Relaxed surfaces of MgHf6S6N3 (P-31m)

Miller indices refer to the conventional cell with roughly a = 6.0 Å, c = 8.7 Å. A slab's termination, or an adsorbate's site, needn't be the most stable one. Unless it was free, the lattice is the bulk crystal's, which may come from another functional.

A (0001) slab (12 Hf, 2 Mg, 6 N and 12 S atoms), relaxed in r2SCAN:
32
Lattice="5.8839 0 0 0 10.1913 0 0 0 23.9637" pbc="T T F"
Mg 5.881 0 7.967
S 2.013 0 9.12
S 4.875 1.745 9.125
S 4.875 8.446 9.125
S 1.961 3.397 9.165
S 4.899 5.096 9.172
S 1.961 6.794 9.165
Hf 0.977 5.096 10.739
Hf 3.914 0 10.787
Hf 0.995 1.743 10.77
Hf 3.911 3.432 10.758
Hf 3.911 6.759 10.758
Hf 0.995 8.449 10.77
N 5.858 0 11.967
N 2.932 1.696 11.981
N 0.01 3.4 11.983
N 2.968 5.096 11.997
N 0.01 6.792 11.983
N 2.932 8.495 11.981
Hf 1.965 0 13.224
Hf 4.915 1.664 13.205
Hf 1.947 3.353 13.194
Hf 4.912 5.096 13.177
Hf 1.947 6.838 13.194
Hf 4.915 8.528 13.205
S 3.927 0 14.792
S 0.981 1.698 14.799
S 3.951 3.35 14.839
S 0.929 5.096 14.844
S 3.951 6.841 14.839
S 0.981 8.493 14.799
Mg 2.945 5.096 15.997

A (0001) slab with O added as an adsorbate (12 Hf, 2 Mg, 6 N, 1 O and 12 S atoms), relaxed in r2SCAN with the first 19 atoms held:
33
Lattice="5.8839 0 0 0 10.1913 0 0 0 23.9637" pbc="T T F"
Mg 5.881 0 6.717
S 2.013 0 7.87
S 4.875 1.745 7.875
S 1.961 3.397 7.915
S 4.899 5.096 7.922
S 1.961 6.794 7.915
S 4.875 8.446 7.875
Hf 3.914 0 9.537
Hf 0.995 1.743 9.52
Hf 3.911 3.432 9.508
Hf 0.977 5.096 9.489
Hf 3.911 6.759 9.508
Hf 0.995 8.449 9.52
N 5.858 0 10.717
N 2.932 1.696 10.731
N 0.01 3.4 10.733
N 2.968 5.096 10.747
N 0.01 6.792 10.733
N 2.932 8.495 10.731
Hf 1.965 0.001 11.976
Hf 4.907 1.656 11.959
Hf 1.937 3.369 11.958
Hf 4.939 5.096 11.953
Hf 1.937 6.824 11.959
Hf 4.909 8.536 11.96
S 0.975 1.704 13.548
S 0.969 5.095 13.507
S 0.975 8.49 13.549
S 3.922 0.001 13.553
S 3.946 3.369 13.594
S 3.947 6.825 13.595
Mg 3.08 5.097 14.962
O 1.177 5.098 15.126
